Relaxed structures from a DFT study of the Al vacancy on Al/Rh-terminated CsCl-type RhAl(211)

They can include metastable forms and reference structures, such as a clean host or a free molecule. Learned potentials proposed many of the starting structures, and made any amorphous part.

A slab (Al31Rh32), relaxed in r2SCAN with the first 24 atoms held:
63
Lattice="8.4246 -5.159 0 8.4246 5.159 0 0 0 24" pbc="T T F"
Rh 6.318 -1.72 6.5
Rh 10.531 -1.72 6.5
Al 2.106 0.86 6.5
Al 6.318 0.86 6.5
Al 10.531 0.86 6.5
Al 14.743 0.86 6.5
Rh 6.318 3.439 6.5
Rh 10.531 3.439 6.5
Al 4.212 -2.579 7.716
Al 8.425 -2.58 7.716
Rh 0 0 7.716
Rh 4.212 0 7.716
Rh 8.425 0 7.716
Rh 12.637 0 7.716
Al 4.212 2.579 7.716
Al 8.425 2.58 7.716
Rh 6.318 -3.439 8.932
Rh 10.531 -3.439 8.932
Al 2.106 -0.86 8.932
Al 6.318 -0.86 8.932
Al 10.531 -0.86 8.932
Al 14.743 -0.86 8.932
Rh 6.318 1.72 8.932
Rh 10.531 1.72 8.932
Al 8.425 -4.32 10.146
Rh 4.216 -1.752 10.149
Rh 12.633 -1.752 10.149
Rh 8.425 -1.745 10.145
Al 4.213 0.824 10.102
Al 8.425 0.825 10.105
Al 12.637 0.824 10.102
Rh 8.425 3.409 10.155
Rh 2.116 -0.031 11.34
Rh 6.324 -0.023 11.332
Rh 10.525 -0.023 11.332
Rh 14.734 -0.031 11.34
Al 6.331 -2.613 11.385
Al 10.519 -2.613 11.385
Al 6.316 2.547 11.377
Al 10.533 2.547 11.377
Rh 4.209 1.662 12.508
Rh 8.425 1.655 12.513
Rh 12.64 1.662 12.508
Rh 8.425 -3.482 12.561
Al 4.231 -0.907 12.572
Al 8.424 -0.941 12.6
Al 12.618 -0.908 12.573
Al 8.425 4.258 12.574
Rh 6.306 -1.796 13.745
Rh 10.544 -1.796 13.745
Rh 6.301 3.326 13.762
Rh 10.548 3.325 13.763
Al 2.047 0.801 13.867
Al 6.295 0.788 13.86
Al 10.555 0.787 13.861
Al 14.803 0.802 13.866
Rh 4.167 -0.029 14.842
Rh 8.425 0.026 14.837
Rh 12.684 -0.028 14.842
Al 4.201 2.542 14.897
Al 8.424 2.511 14.908
Al 12.649 2.542 14.896
Rh 8.424 4.957 14.862

A slab (Al31Rh32), relaxed in r2SCAN with the first 24 atoms held:
63
Lattice="8.4246 -5.159 0 8.4246 5.159 0 0 0 24" pbc="T T F"
Rh 6.318 -1.72 6.5
Rh 10.531 -1.72 6.5
Al 2.106 0.86 6.5
Al 6.318 0.86 6.5
Al 10.531 0.86 6.5
Al 14.743 0.86 6.5
Rh 6.318 3.439 6.5
Rh 10.531 3.439 6.5
Al 4.212 -2.579 7.716
Al 8.425 -2.58 7.716
Rh 0 0 7.716
Rh 4.212 0 7.716
Rh 8.425 0 7.716
Rh 12.637 0 7.716
Al 4.212 2.579 7.716
Al 8.425 2.58 7.716
Rh 6.318 -3.439 8.932
Rh 10.531 -3.439 8.932
Al 2.106 -0.86 8.932
Al 6.318 -0.86 8.932
Al 10.531 -0.86 8.932
Al 14.743 -0.86 8.932
Rh 6.318 1.72 8.932
Rh 10.531 1.72 8.932
Al 8.429 -4.333 10.108
Rh 4.221 -1.758 10.144
Rh 8.427 -1.747 10.141
Rh 12.634 -1.747 10.141
Al 4.208 0.826 10.108
Al 8.423 0.824 10.104
Al 12.638 0.824 10.104
Rh 8.416 3.401 10.144
Rh 2.106 -0.024 11.333
Rh 6.323 -0.034 11.338
Rh 10.531 -0.022 11.337
Rh 14.738 -0.034 11.338
Al 6.332 -2.613 11.395
Al 10.531 -2.629 11.41
Al 6.305 2.546 11.395
Al 10.531 2.549 11.377
Rh 8.41 -3.479 12.507
Al 4.189 -0.887 12.538
Rh 4.227 1.68 12.507
Rh 8.414 1.664 12.512
Rh 12.648 1.664 12.512
Al 8.448 4.272 12.538
Al 8.423 -0.903 12.567
Al 12.638 -0.903 12.567
Rh 6.298 -1.808 13.802
Rh 10.531 -1.801 13.765
Rh 10.531 3.318 13.758
Rh 6.339 3.351 13.803
Al 6.274 0.774 13.885
Al 10.531 0.77 13.868
Al 14.787 0.774 13.885
Rh 0.108 -0.044 14.764
Rh 4.104 -0.044 14.763
Rh 8.404 -0.03 14.847
Rh 12.658 -0.031 14.847
Al 8.476 -2.628 14.868
Al 4.161 2.531 14.868
Al 8.432 2.532 14.886
Al 12.629 2.532 14.886
